Relaxed point defects in Nd2MgZrO6 (P21/c)

Each is one defect in a periodic cell, named by the atoms that it adds and removes. Nearby atoms may have rearranged, and its site needn't be the most stable one. Unless it was free, the lattice is the bulk crystal's, which may come from another functional.

O in place of one Mg atom (Mg7Nd16O49Zr8, charge -4), loosely relaxed in r2SCAN:
80
Lattice="-11.1418 0 -0.0514 -5.5366 5.787 7.9847 5.5366 5.787 -7.9847" pbc="T T T"
Nd 2.853 5.42 -6.065
O 0.527 5.959 -6.012
Nd -2.861 5.643 -5.947
O -5.075 5.94 -5.923
O -6.731 4.012 -4.558
O -7.304 6.95 -4.514
O -1.681 6.99 -4.365
O -1.13 4.081 -4.344
Mg -2.818 2.916 -3.987
Zr -5.688 5.762 -3.989
Zr -0.003 5.789 -4.023
O -3.978 4.606 -3.559
O -4.485 7.448 -3.598
O 1.104 7.519 -3.569
O 1.649 4.617 -3.504
Nd -2.895 6.13 -2.059
O -7.746 8.507 -2.103
Nd -5.458 9.041 -2.071
O -7.78 2.631 -2.013
O -2.21 2.682 -2.012
Nd -5.526 3.194 -2.024
O -6.288 5.51 -2.024
O -0.578 5.632 -1.995
Nd -8.536 6.174 -1.988
O -2.337 8.489 -2.022
Nd 0.068 3.257 -1.936
Nd -0.027 8.947 -1.941
O -4.438 7.351 -0.636
O -9.994 1.836 -0.471
O -4.526 1.785 -0.458
O -9.489 4.64 -0.463
O -3.97 4.617 -0.54
O -9.92 7.382 -0.521
O -3.908 10.447 -0.52
O -10.049 9.838 -0.307
Zr -8.243 8.853 -0.104
O -7.899 10.908 -0.092
Zr -8.343 2.936 -0.003
Zr -2.851 2.926 -0.033
Mg -5.622 5.801 -0.045
Mg -0.007 5.826 0.009
Zr -2.956 8.64 0.018
Mg -5.772 11.474 -0.017
O -6.164 9.351 0.185
O -6.705 4.142 0.45
O -1.125 4.068 0.375
O -7.296 6.921 0.434
O -1.696 6.98 0.38
O -1.863 1.251 0.502
O -1.428 9.802 0.531
O -7.111 1.477 0.695
Nd -11.013 8.666 1.629
Nd -11.304 2.419 1.793
Nd -8.349 5.511 1.937
O -10.611 6.192 1.944
Nd -5.64 2.629 1.998
O -9.069 3.136 1.971
O -3.376 3.226 1.98
Nd -2.683 5.516 1.969
O -4.958 6.006 1.978
O -3.538 8.821 2.015
O -8.681 8.989 1.974
Nd -5.798 8.292 2.071
O -12.225 4.082 3.388
O -6.768 4.089 3.411
O -7.304 6.925 3.531
O -12.987 6.852 3.614
Mg -8.401 2.936 3.945
Zr -11.199 5.872 3.925
Mg -2.769 2.927 3.973
Zr -5.617 5.752 3.993
Mg -2.813 8.645 3.979
O -9.505 4.674 4.379
O -10.02 7.536 4.435
O -3.954 4.595 4.484
O -4.561 7.511 4.501
O -6.292 5.447 5.841
O -11.723 5.628 5.91
Nd -14.134 6.097 6.012
Nd -8.444 6.108 5.987

O in place of one Mg atom (Mg7Nd16O49Zr8, charge +3, atomic moments summing to 2.6 μB), loosely relaxed in r2SCAN:
80
Lattice="-11.1418 0 -0.0514 -5.5366 5.787 7.9847 5.5366 5.787 -7.9847" pbc="T T T"
Nd -2.678 5.487 -6
O 0.502 5.971 -6.032
Nd 2.758 5.489 -5.923
O -4.896 6.081 -5.907
O -6.717 4.08 -4.506
O -1.17 4.079 -4.496
O -7.265 6.939 -4.457
O -1.689 6.965 -4.439
Mg -8.37 2.903 -4.04
Zr -5.612 5.783 -3.987
Zr -0.044 5.762 -4.009
Mg -2.834 8.675 -4.006
O 1.125 7.479 -3.659
O 1.651 4.618 -3.611
O -3.941 4.594 -3.545
O -4.463 7.491 -3.524
Nd -8.481 6.086 -2.095
Nd -2.877 6.097 -2.086
Nd 0.075 8.851 -2.136
Nd -5.592 8.977 -2.054
O -2.17 2.637 -2.017
O -7.776 2.694 -2.048
Nd -5.526 3.215 -2.038
Nd 0.105 3.248 -1.965
O -6.194 5.592 -1.994
O -0.586 5.628 -2.015
O -2.205 8.423 -2.002
O -7.869 8.515 -2.012
O -10.009 1.841 -0.505
O -4.476 1.771 -0.466
O -9.45 4.649 -0.508
O -3.91 4.672 -0.495
O -10.008 7.483 -0.532
O -9.756 10.405 -0.489
O -4.479 7.575 -0.447
O -3.811 10.445 -0.388
Zr -2.823 3.015 -0.099
Mg -11.124 5.815 -0.054
Zr -2.86 8.637 -0.057
Zr -8.348 2.93 -0.015
Mg -5.571 5.782 -0.007
Zr -8.343 8.53 0.032
O -10.982 10.891 0.05
O -0.721 9.816 0.325
O -7.259 1.165 0.39
O -1.119 4.093 0.391
O -6.749 9.838 0.374
O -1.753 1.237 0.54
O -6.649 4.059 0.454
O -7.212 6.96 0.475
O -1.617 7.057 0.518
Nd -11.212 2.528 1.861
Nd -5.636 2.525 1.943
O -3.328 3.068 1.947
O -4.893 6.042 1.949
O -8.993 8.941 1.939
O -8.927 3.128 1.979
Nd -8.291 5.452 2.023
Nd -2.609 5.47 1.998
O -10.565 5.989 1.972
Nd -5.628 8.424 1.971
O -3.28 8.938 1.968
Nd -11.209 8.282 2.088
O -12.22 4.025 3.485
O -7.178 6.98 3.46
O -6.654 4.07 3.574
O -12.821 6.914 3.577
Mg -13.893 2.896 3.923
Zr -5.485 5.828 3.883
Zr -11.131 5.723 3.971
Mg -8.335 8.676 3.954
O -9.442 4.623 4.407
O -3.856 4.653 4.423
O -10.027 7.505 4.382
O -4.433 7.5 4.495
O -6.342 5.315 5.772
Nd -13.974 6.19 5.931
O -11.686 5.548 5.971
Nd -8.528 6.136 5.959
Mg -11.125 5.785 7.948

O in place of one Mg atom (Mg7Nd16O49Zr8, charge +1, atomic moments summing to 0.9 μB), loosely relaxed in r2SCAN:
80
Lattice="-11.1418 0 -0.0514 -5.5366 5.787 7.9847 5.5366 5.787 -7.9847" pbc="T T T"
Nd -2.683 5.484 -5.998
Nd 2.781 5.547 -5.971
O 0.501 5.965 -6.034
O -4.878 6.068 -5.889
O -6.706 4.096 -4.5
O -1.164 4.071 -4.481
O -7.26 6.956 -4.467
O -1.698 6.946 -4.438
Mg -8.365 2.925 -4.047
Zr -5.59 5.804 -3.992
Zr -0.036 5.771 -4.014
Mg -2.827 8.664 -4.018
O 1.644 4.624 -3.6
O 1.124 7.483 -3.63
O -3.936 4.6 -3.542
O -4.443 7.488 -3.466
O -7.751 2.711 -2.061
Nd -8.485 6.082 -2.098
Nd -2.875 6.068 -2.054
Nd 0.069 8.919 -2.139
O -2.232 2.68 -2.019
Nd -5.481 3.232 -2.021
Nd 0.052 3.227 -1.983
O -6.198 5.609 -1.992
O -0.586 5.609 -2.016
O -2.188 8.432 -1.996
O -7.84 8.495 -2.006
Nd -5.567 8.978 -2.045
O -10.004 1.854 -0.543
O -9.45 4.659 -0.505
O -3.91 4.67 -0.485
O -10.008 7.498 -0.544
O -9.702 10.407 -0.463
O -4.527 1.773 -0.449
O -4.475 7.579 -0.413
O -3.825 10.428 -0.426
Mg -11.121 5.805 -0.05
Zr -2.851 8.635 -0.051
Zr -8.362 2.929 -0.04
Zr -2.825 2.914 -0.015
Mg -5.565 5.769 0.003
Zr -8.331 8.521 0.033
O -10.977 10.895 -0.009
O -0.703 9.795 0.321
O -7.293 1.143 0.37
O -6.668 4.072 0.429
O -1.129 4.074 0.385
O -6.733 9.815 0.383
O -1.825 1.215 0.503
O -7.213 6.954 0.49
O -1.611 7.053 0.509
Nd -11.237 2.465 1.793
Nd -5.659 2.552 1.927
O -8.983 8.933 1.942
O -8.956 3.104 1.957
O -3.413 3.173 1.988
Nd -8.261 5.408 2.028
Nd -2.651 5.464 1.993
O -10.535 5.995 1.969
O -4.916 6.063 1.965
Nd -5.598 8.387 2.016
O -3.261 8.951 1.957
Nd -11.209 8.27 2.116
O -12.205 4.019 3.452
O -6.65 4.036 3.458
O -7.213 6.964 3.502
O -12.82 6.91 3.568
Zr -5.545 5.783 3.944
Mg -2.753 2.915 3.966
Zr -11.12 5.711 3.97
Mg -8.349 8.674 3.966
O -9.42 4.631 4.423
O -10.057 7.52 4.36
O -4.441 7.523 4.445
O -3.859 4.654 4.457
O -6.25 5.416 5.825
Nd -13.996 6.22 5.913
O -11.724 5.524 5.955
Nd -8.391 6.129 5.982
Mg -11.133 5.789 7.93

O in place of one Mg atom (Mg7Nd16O49Zr8, charge -1, atomic moments summing to 0.9 μB), loosely relaxed in r2SCAN:
80
Lattice="-11.1418 0 -0.0514 -5.5366 5.787 7.9847 5.5366 5.787 -7.9847" pbc="T T T"
Nd -2.747 5.467 -6.064
O 0.636 5.978 -5.994
O -4.884 6.138 -5.862
Nd 2.922 5.34 -5.814
O -6.631 4.028 -4.472
O -1.676 6.92 -4.462
O -1.091 4.042 -4.438
O -7.252 6.905 -4.393
Mg -2.778 2.902 -4.024
Zr -5.526 5.804 -3.986
Zr 0.009 5.793 -4.01
Mg -2.732 8.676 -4.022
Mg 2.765 8.661 -3.987
O 1.726 4.63 -3.593
O -3.875 4.614 -3.523
O -4.412 7.526 -3.511
O 1.086 7.514 -3.483
O -7.725 2.666 -2.067
Nd -5.494 3.225 -2.075
Nd -8.429 6.118 -2.057
O -2.187 2.596 -2.003
Nd 0.082 3.17 -1.991
O -6.165 5.549 -1.997
O -0.555 5.516 -2.006
Nd -2.814 6.166 -2.027
O -7.752 8.41 -2.023
O -2.127 8.49 -2.026
Nd -5.488 8.992 -2.017
Nd 0.133 9.139 -1.833
O -3.952 10.328 -0.639
O -9.937 1.868 -0.526
O -3.839 4.631 -0.506
O -9.393 4.673 -0.457
O -4.445 7.49 -0.505
O -9.305 10.344 -0.474
O -4.579 1.833 -0.424
O -10.01 7.528 -0.405
Zr -8.291 2.922 -0.071
Zr -2.837 2.963 -0.078
Mg -11.122 5.773 -0.071
Mg -5.536 5.786 -0.03
Zr -8.285 8.652 -0.019
Zr -2.795 8.693 -0.034
Mg -5.54 11.555 -0.043
O -2.462 0.702 0.129
O -7.227 1.151 0.421
O -6.591 4.046 0.39
O -1.093 3.998 0.407
O -1.706 6.888 0.37
O -6.596 9.796 0.414
O -7.181 6.927 0.462
O -1.131 9.696 0.494
O -1.291 1.212 0.58
Nd -5.631 2.53 1.935
O -3.336 3.079 1.948
O -10.581 5.941 1.942
O -4.88 6.007 1.943
Nd -11.175 8.319 1.915
Nd -11.067 2.624 1.971
O -8.841 3.111 1.952
Nd -8.274 5.465 1.952
Nd -2.629 5.453 1.974
Nd -5.639 8.346 1.999
O -8.9 8.894 1.984
O -3.377 8.874 1.992
O -6.672 4.085 3.417
O -12.782 6.953 3.444
O -12.248 4.042 3.475
O -7.215 6.929 3.504
Zr -5.514 5.74 3.925
Zr -11.171 5.778 3.974
Mg -13.887 8.617 3.951
O -9.487 4.576 4.311
O -3.856 4.608 4.449
O -9.987 7.471 4.393
O -4.424 7.495 4.439
O -6.161 5.549 5.836
Nd -8.365 6.039 5.772
O -11.769 5.563 5.941
Nd -14.1 6.115 6.028

O in place of one Mg atom (Mg7Nd16O49Zr8, charge -3, atomic moments summing to 0.9 μB), loosely relaxed in r2SCAN:
80
Lattice="-11.1418 0 -0.0514 -5.5366 5.787 7.9847 5.5366 5.787 -7.9847" pbc="T T T"
Nd -2.714 5.455 -6.044
O 0.639 5.97 -5.996
Nd 3.024 5.479 -5.948
O -4.821 6.152 -5.844
O -6.603 4.058 -4.536
O -1.641 6.92 -4.487
O -1.083 4.03 -4.411
O -7.262 6.887 -4.29
Zr -5.509 5.802 -4.012
Zr 0.052 5.795 -4.008
Mg -2.723 8.642 -4.022
Mg 2.751 8.664 -3.98
O 1.723 4.627 -3.554
O -3.852 4.598 -3.519
O -4.371 7.495 -3.485
O 1.099 7.499 -3.436
O -7.649 2.692 -2.087
Nd -8.394 6.113 -2.064
Nd -5.506 8.945 -2.069
O -2.26 2.546 -1.985
Nd 0.004 3.168 -2
Nd -5.384 3.261 -2.042
O -0.553 5.511 -2.007
O -6.123 5.567 -1.993
Nd -2.82 6.095 -1.961
O -7.777 8.415 -1.999
O -2.108 8.498 -2.043
Nd 0.146 9.143 -1.81
O -4.059 10.207 -0.749
O -9.93 1.912 -0.583
O -9.397 4.675 -0.453
O -4.431 7.459 -0.514
O -9.297 10.345 -0.461
O -3.808 4.603 -0.446
O -10.008 7.528 -0.377
O -4.806 1.985 -0.296
Zr -8.272 2.938 -0.115
Zr -2.815 8.698 -0.06
O -2.854 0.581 -0.05
Mg -5.501 5.775 -0.013
Mg 0.021 5.76 -0.032
Zr -8.283 8.657 0.006
Zr -2.804 2.681 0.058
O -1.698 6.901 0.339
O -7.293 1.118 0.387
O -1.111 4.032 0.386
O -6.652 4.134 0.422
O -1.105 9.675 0.414
O -7.154 6.956 0.476
O -6.612 9.807 0.46
O -1.372 1.471 0.941
Nd -5.708 2.533 1.919
Nd -11.021 2.677 1.94
O -8.745 3.093 1.928
Nd -2.609 5.377 1.875
Nd -8.255 5.457 1.944
O -10.577 5.919 1.929
O -4.85 6.04 1.943
Nd -11.203 8.303 1.888
O -3.362 8.947 1.946
O -3.455 3.103 2.027
Nd -5.602 8.363 2.011
O -8.914 8.874 2.006
O -12.779 6.964 3.375
O -12.265 4.032 3.461
O -6.674 4.125 3.453
O -7.179 6.934 3.501
Zr -5.454 5.752 3.91
Mg -13.856 8.677 3.923
Zr -11.19 5.783 3.968
Mg -8.317 8.655 3.973
O -9.52 4.539 4.247
O -9.984 7.44 4.396
O -4.407 7.534 4.422
O -3.838 4.609 4.482
Nd -8.274 5.928 5.705
O -6.066 5.578 5.842
O -11.797 5.548 5.92
Nd -14.11 6.143 6.055
Mg -11.06 5.784 7.914

O in place of one Zr atom (Mg8Nd16O49Zr7, charge +2, atomic moments summing to 1.7 μB), loosely relaxed in r2SCAN:
80
Lattice="-11.1418 0 -0.0514 -5.5366 5.787 7.9847 5.5366 5.787 -7.9847" pbc="T T T"
O -5.024 6.043 -6.186
Nd -2.765 5.463 -5.951
O 0.658 6.031 -6.001
Nd 3 5.372 -5.91
O -6.648 3.934 -4.469
O -1.131 4.073 -4.491
O -1.717 6.927 -4.397
O -7.158 6.91 -4.31
Zr 0.014 5.766 -4.062
O -3.807 4.571 -3.636
O 1.677 4.614 -3.564
O -5.809 6.321 -3.645
O -4.876 7.389 -3.581
O 1.171 7.479 -3.521
O -6.121 5.894 -2.321
Nd -5.481 3.3 -2.239
O -2.269 8.402 -2.058
O -7.773 2.663 -2.023
O -2.205 2.691 -2.044
Nd 0.084 3.216 -1.959
O -0.545 5.562 -2.019
Nd -8.574 6.136 -2.026
Nd -2.805 6.066 -2.033
O -7.786 8.481 -2.029
Nd 0.067 8.975 -2.001
Nd -5.541 9.084 -1.866
O -3.953 4.619 -0.57
O -4.515 1.789 -0.524
O -9.475 4.59 -0.481
O -10.026 7.494 -0.506
O -9.507 10.37 -0.54
O -10.036 1.698 -0.405
O -4.474 7.521 -0.432
O -3.898 10.394 -0.448
Mg -5.553 0.044 0.007
Zr -8.311 2.88 -0.033
Zr -2.827 2.876 -0.036
Mg -11.146 5.763 -0.04
Zr -8.37 8.69 -0.036
Zr -2.789 8.656 -0.019
Mg -5.482 5.802 0.099
O -6.673 4.112 0.329
O -1.738 1.143 0.419
O -1.119 4.027 0.394
O -7.217 6.937 0.365
O -1.678 6.927 0.406
O -6.665 9.832 0.38
O -1.114 9.811 0.43
O -7.228 1.173 0.497
Nd -11.214 2.581 1.918
Nd -5.61 2.579 1.911
Nd -8.263 5.486 1.911
O -8.936 3.102 1.986
O -3.334 3.102 1.997
Nd -2.635 5.462 2.003
O -10.551 5.966 1.954
O -4.905 6.02 2.008
Nd -11.201 8.343 1.958
Nd -5.633 8.366 1.952
O -8.926 8.888 1.95
O -3.342 8.886 1.994
O -12.261 4.052 3.473
O -6.627 4.065 3.45
O -12.806 6.898 3.539
O -7.204 6.939 3.461
Mg -8.209 2.977 3.934
Mg -8.294 8.591 3.911
Mg -13.928 2.994 4.011
Zr -11.122 5.747 3.953
Zr -5.554 5.792 3.989
Mg -2.788 8.625 4.017
O -9.975 7.453 4.403
O -9.496 4.512 4.457
O -3.901 4.625 4.468
O -4.445 7.49 4.505
Nd -13.974 6.087 5.949
O -6.211 5.522 5.957
O -11.698 5.578 5.97
Nd -8.479 6.093 5.985
Mg -5.603 5.755 7.896

O in place of one Zr atom (Mg8Nd16O49Zr7, charge -2), loosely relaxed in r2SCAN:
80
Lattice="-11.1418 0 -0.0514 -5.5366 5.787 7.9847 5.5366 5.787 -7.9847" pbc="T T T"
Mg -0.037 5.812 -7.967
O -5.242 5.988 -6.15
O 0.682 6.042 -6.024
Nd -3.119 5.513 -5.828
Nd 3.228 5.4 -5.743
O -6.661 3.846 -4.426
O -0.939 3.934 -4.422
O -1.74 6.89 -4.418
O -7.479 7.08 -4.444
Zr 0.012 5.739 -4.13
O -3.579 4.537 -3.627
O 1.735 4.647 -3.594
O 1.009 7.523 -3.52
O -4.685 7.594 -3.548
O -5.12 6.186 -3.112
Nd -5.426 3.426 -2.365
Nd -8.501 6.234 -2.185
Nd -2.785 6.053 -2.079
O -7.715 2.629 -2.03
O -2.148 2.6 -2.016
Nd 0.092 3.225 -2.021
O -0.521 5.531 -2.043
O -6.114 6.066 -2.027
O -2.205 8.438 -2.045
O -7.865 8.576 -2.025
Nd 0.075 8.996 -1.953
Nd -5.583 9.041 -1.882
O -10.005 1.694 -0.587
O -4.524 1.786 -0.57
O -3.938 4.635 -0.605
O -9.43 4.616 -0.532
O -10.001 7.505 -0.5
O -9.49 10.407 -0.486
O -3.926 10.365 -0.534
O -4.452 7.546 -0.398
Zr -8.359 2.858 -0.069
Mg -11.116 5.749 -0.071
Zr -2.838 2.871 -0.045
Mg -5.516 5.804 0.021
Zr -8.36 8.711 -0.006
Zr -2.781 8.698 -0.022
O -6.612 9.77 0.341
O -1.773 1.147 0.421
O -1.141 4.023 0.435
O -6.709 4.103 0.38
O -1.651 6.938 0.402
O -7.234 6.96 0.406
O -1.058 9.771 0.378
O -7.274 1.151 0.508
Nd -5.688 2.547 1.908
O -3.467 3.209 1.926
Nd -8.278 5.425 1.89
Nd -2.644 5.471 1.946
O -10.548 5.995 1.945
Nd -5.585 8.338 1.925
O -9.004 3.03 1.97
O -4.936 5.999 1.978
Nd -11.22 8.341 1.967
O -3.316 8.847 1.982
O -8.933 8.91 1.967
Nd -11.36 2.403 2.092
O -6.697 4.063 3.432
O -12.33 4.109 3.475
O -12.823 6.865 3.521
O -7.243 6.899 3.456
Zr -11.141 5.735 3.941
Mg -8.224 8.619 3.939
Mg -8.288 2.92 3.961
Mg -2.869 2.951 3.97
Zr -5.58 5.773 3.968
Mg -13.889 8.612 3.955
O -9.5 4.535 4.411
O -9.99 7.467 4.382
O -4.433 7.469 4.442
O -3.953 4.609 4.476
O -6.216 5.539 5.948
Nd -13.984 6.081 5.936
O -11.705 5.552 5.957
Nd -8.496 6.104 5.977
Mg -5.588 5.809 7.916

O in place of one Zr atom (Mg8Nd16O49Zr7, charge -4), loosely relaxed in r2SCAN:
80
Lattice="-11.1418 0 -0.0514 -5.5366 5.787 7.9847 5.5366 5.787 -7.9847" pbc="T T T"
Mg -0.082 5.808 -7.971
O -4.963 6.032 -6.27
Nd 2.839 5.551 -5.976
O 0.526 6.014 -5.967
Nd -2.937 5.444 -5.816
O -7.103 3.978 -4.801
O -7.491 6.968 -4.46
O -0.969 3.976 -4.394
O -1.742 6.968 -4.428
O -5.703 4.092 -4.323
Mg 2.691 8.688 -3.971
Zr -0.064 5.817 -3.924
O -3.536 4.558 -3.556
O 0.954 7.606 -3.586
O -4.468 7.733 -3.604
O 1.623 4.651 -3.502
Nd -8.042 6.016 -2.286
Nd -3.2 6.204 -2.187
O -7.673 2.783 -2.056
Nd -5.323 3.411 -2.106
O -2.119 2.597 -1.956
Nd 0.098 3.301 -1.991
O -0.727 5.606 -1.973
O -7.786 8.393 -2.046
O -2.237 8.524 -1.999
Nd -5.512 9.022 -2.043
Nd 0.032 9.016 -1.96
O -5.94 5.601 -1.867
O -9.948 1.735 -0.667
O -9.466 10.371 -0.604
O -9.425 4.676 -0.546
O -3.931 10.425 -0.456
O -4.435 1.773 -0.405
O -3.795 4.65 -0.414
O -10.132 7.62 -0.38
O -4.518 7.59 -0.428
Zr -8.366 8.668 -0.069
Zr -8.358 2.922 -0.042
Zr -2.708 2.921 0.023
Mg -0.008 5.803 -0.021
Zr -2.811 8.68 0.015
Mg -5.526 5.781 0.056
O -1.106 9.824 0.321
O -1.695 1.127 0.413
O -7.246 6.956 0.442
O -6.692 9.828 0.361
O -7.283 1.187 0.465
O -6.69 4.083 0.499
O -1.705 6.993 0.533
O -1.043 4.018 0.553
O -8.965 3.161 1.943
Nd -11.182 8.42 1.871
Nd -5.706 8.373 1.927
Nd -5.666 2.528 1.972
O -3.395 3.135 2.004
Nd -2.606 5.425 2.023
Nd -8.303 5.47 1.953
O -4.888 6.035 1.994
O -10.57 6.065 1.976
O -8.855 8.861 1.96
O -3.486 8.939 1.971
Nd -11.211 2.272 2.326
O -6.664 4.09 3.493
O -7.191 6.942 3.47
O -12.248 4.095 3.614
O -12.83 6.927 3.584
Mg -8.336 2.968 3.963
Zr -11.094 5.841 3.987
Zr -5.544 5.794 3.967
Mg -8.228 8.633 4.002
Mg -2.878 8.634 3.987
O -9.411 4.699 4.386
O -3.866 4.66 4.437
O -9.883 7.441 4.502
O -4.442 7.504 4.483
O -6.156 5.568 5.949
Nd -13.957 6.161 5.933
O -11.685 5.598 5.988
Nd -8.443 6.113 6.03
Mg -5.518 5.832 7.911

O in place of one Zr atom (Mg8Nd16O49Zr7, charge -6), loosely relaxed in r2SCAN:
80
Lattice="-11.1418 0 -0.0514 -5.5366 5.787 7.9847 5.5366 5.787 -7.9847" pbc="T T T"
O -5.073 5.969 -6.209
Nd -2.927 5.49 -5.966
O 0.704 5.958 -5.999
Nd 3.11 5.449 -5.873
O -6.747 3.932 -4.468
O -1.002 3.993 -4.51
O -1.701 6.905 -4.485
O -7.421 7.037 -4.478
Zr 0.004 5.727 -3.987
O -3.655 4.589 -3.755
O -4.372 7.817 -3.796
O 0.983 7.574 -3.619
O 1.696 4.615 -3.515
Nd -5.431 3.582 -2.548
Nd -8.005 6.093 -2.305
Nd -3.222 6.238 -2.312
O -7.753 2.394 -2.157
O -2.134 2.617 -2.063
O -0.698 5.557 -2.055
O -5.662 6.3 -2.095
O -7.855 8.495 -2.069
Nd -5.538 8.75 -2.125
O -2.228 8.498 -2.031
Nd 0.052 9.025 -2.023
Nd 0.147 3.234 -1.918
O -6.965 4.456 -1.205
O -4.453 1.746 -0.618
O -9.915 1.753 -0.553
O -9.514 4.636 -0.551
O -3.887 4.657 -0.576
O -3.885 10.422 -0.554
O -9.501 10.38 -0.521
O -10.117 7.594 -0.425
O -4.499 7.68 -0.283
Zr -8.119 3.078 -0.181
Mg 0.006 0.056 -0.074
Zr -2.837 2.906 -0.09
Mg -5.667 5.663 -0.069
Mg -0.022 5.804 -0.102
Zr -8.38 8.661 -0.061
Zr -2.791 8.723 -0.034
O -1.728 1.153 0.373
O -1.122 4.013 0.41
O -7.247 6.984 0.407
O -1.666 7.015 0.449
O -1.089 9.849 0.398
O -6.737 9.863 0.408
O -7.173 1.234 0.464
O -6.711 4.143 1.06
O -8.95 3.178 1.875
O -3.421 3.172 1.913
Nd -2.591 5.438 1.898
O -10.67 6.002 1.897
Nd -11.232 8.359 1.917
Nd -5.594 8.359 1.865
O -8.934 8.85 1.932
Nd -8.394 5.499 1.958
O -4.852 6.05 1.978
O -3.342 8.927 1.988
Nd -11.13 2.371 2.097
Nd -5.648 2.47 2.075
O -12.82 6.882 3.446
O -7.188 6.923 3.446
O -12.252 4.061 3.467
O -6.535 3.987 3.737
Mg -2.83 2.918 3.931
Mg -8.282 3.008 3.882
Zr -5.514 5.79 3.923
Mg -8.215 8.659 3.906
Zr -11.149 5.766 3.957
Mg -2.783 8.603 3.982
O -9.329 4.793 4.233
O -9.996 7.499 4.279
O -3.849 4.643 4.415
O -4.468 7.511 4.44
O -11.68 5.457 5.916
Nd -8.435 6.138 5.947
O -6.125 5.605 5.961
Nd -13.966 6.069 5.971
Mg -11.081 5.79 7.946

O in place of one Zr atom (Mg8Nd16O49Zr7, charge +1, atomic moments summing to 0.8 μB), loosely relaxed in r2SCAN:
80
Lattice="-11.1418 0 -0.0514 -5.5366 5.787 7.9847 5.5366 5.787 -7.9847" pbc="T T T"
O -5.109 6.009 -6.178
O 0.684 6.041 -6.005
Nd 3.031 5.338 -5.9
Nd -2.868 5.465 -5.847
O -6.7 3.93 -4.514
O -1.067 4.053 -4.486
O -1.692 6.936 -4.402
O -7.178 6.922 -4.317
Zr 0.031 5.753 -4.074
O -5.8 6.323 -3.651
O -3.735 4.618 -3.609
O 1.7 4.624 -3.56
O -4.875 7.392 -3.606
O 1.175 7.487 -3.518
Nd -5.436 3.388 -2.345
O -6.119 5.93 -2.323
Nd -2.812 6.007 -2.071
O -2.272 8.404 -2.066
O -2.16 2.639 -2.012
O -7.766 2.667 -2.019
Nd 0.098 3.225 -1.96
O -0.518 5.565 -2.022
Nd -8.579 6.146 -2.024
O -7.787 8.494 -2.029
Nd 0.053 8.965 -1.999
Nd -5.535 9.081 -1.873
O -3.96 4.613 -0.561
O -4.522 1.793 -0.543
O -9.468 4.595 -0.467
O -10.023 7.502 -0.504
O -9.52 10.375 -0.535
O -3.9 10.382 -0.464
O -10.036 1.697 -0.411
O -4.484 7.506 -0.439
Mg -5.565 0.04 0.014
Zr -8.29 2.871 -0.033
Zr -2.837 2.861 -0.043
Mg -11.149 5.769 -0.038
Zr -2.793 8.632 -0.031
Zr -8.367 8.714 -0.033
Mg -5.489 5.794 0.106
O -1.746 1.138 0.432
O -1.125 4.033 0.399
O -6.687 4.122 0.369
O -7.229 6.931 0.362
O -1.661 6.939 0.444
O -6.645 9.811 0.353
O -1.116 9.794 0.408
O -7.241 1.166 0.523
Nd -11.233 2.571 1.906
Nd -5.61 2.572 1.914
Nd -8.271 5.485 1.921
Nd -5.645 8.359 1.941
O -8.953 3.084 1.994
O -3.333 3.101 2
Nd -2.639 5.454 1.995
O -10.553 5.975 1.957
O -4.907 6.013 2.012
Nd -11.205 8.359 1.96
O -8.907 8.901 1.958
O -3.373 8.865 1.976
O -12.258 4.053 3.466
O -6.626 4.065 3.451
O -12.813 6.885 3.541
O -7.206 6.938 3.469
Mg -8.206 2.977 3.938
Mg -13.93 2.997 4.009
Zr -11.123 5.753 3.955
Zr -5.557 5.796 3.993
Mg -8.271 8.649 3.96
Mg -2.779 8.628 4.006
O -9.493 4.519 4.442
O -9.977 7.47 4.388
O -3.9 4.628 4.475
O -4.435 7.485 4.51
O -6.216 5.508 5.955
O -11.705 5.568 5.967
Nd -13.976 6.095 5.956
Nd -8.483 6.093 5.982
Mg -5.616 5.755 7.89

O in place of one Zr atom (Mg8Nd16O49Zr7, charge -1, atomic moments summing to 0.9 μB), loosely relaxed in r2SCAN:
80
Lattice="-11.1418 0 -0.0514 -5.5366 5.787 7.9847 5.5366 5.787 -7.9847" pbc="T T T"
Mg -0.029 5.811 -7.961
O -5.238 6.032 -6.153
O 0.709 6.045 -6.015
Nd 3.186 5.355 -5.826
Nd -3.115 5.542 -5.796
O -6.683 3.851 -4.456
O -0.978 3.978 -4.422
O -1.712 6.923 -4.418
O -7.458 7.077 -4.446
Zr 0.023 5.754 -4.116
O -3.669 4.585 -3.585
O 1.722 4.644 -3.566
O -5.628 6.266 -3.477
O 1.077 7.518 -3.503
O -4.668 7.347 -3.429
Nd -5.439 3.405 -2.357
O -6.082 5.9 -2.15
Nd -2.808 6.037 -2.063
Nd -8.54 6.196 -2.093
O -2.243 8.429 -2.056
O -7.73 2.645 -2.028
O -2.161 2.623 -2.018
Nd 0.087 3.241 -2.007
O -0.524 5.568 -2.031
O -7.802 8.523 -2.026
Nd 0.065 8.982 -1.959
Nd -5.536 9.057 -1.882
O -10.015 1.722 -0.555
O -4.525 1.79 -0.555
O -9.435 4.622 -0.497
O -3.927 4.633 -0.546
O -9.992 7.512 -0.494
O -9.492 10.397 -0.514
O -3.902 10.37 -0.512
O -4.471 7.533 -0.393
Zr -8.336 2.856 -0.064
Mg -11.124 5.763 -0.056
Zr -2.839 2.868 -0.048
Zr -8.344 8.735 -0.017
Zr -2.785 8.663 -0.021
Mg -5.502 5.798 0.053
O -6.587 9.767 0.32
O -1.769 1.139 0.406
O -1.125 4.021 0.409
O -6.697 4.109 0.369
O -7.233 6.946 0.387
O -1.649 6.939 0.422
O -1.072 9.774 0.4
O -7.266 1.154 0.517
Nd -5.654 2.556 1.903
Nd -8.264 5.446 1.896
O -10.544 5.984 1.948
Nd -5.606 8.347 1.939
Nd -11.307 2.472 1.963
O -8.987 3.036 1.98
O -3.408 3.163 1.96
Nd -2.645 5.456 1.959
O -4.926 6.001 1.992
Nd -11.196 8.339 1.977
O -8.911 8.938 1.965
O -3.332 8.86 1.98
O -6.667 4.072 3.429
O -12.281 4.07 3.47
O -12.831 6.849 3.541
O -7.229 6.92 3.461
Mg -8.237 2.949 3.942
Zr -11.131 5.735 3.945
Mg -2.83 2.985 4.023
Zr -5.569 5.788 3.981
Mg -13.899 8.619 3.955
Mg -8.244 8.653 3.952
O -9.496 4.516 4.429
O -9.981 7.468 4.364
O -3.931 4.622 4.483
O -4.439 7.485 4.456
Nd -13.971 6.102 5.935
O -6.215 5.525 5.952
O -11.695 5.562 5.958
Nd -8.486 6.106 5.975
Mg -5.578 5.803 7.913
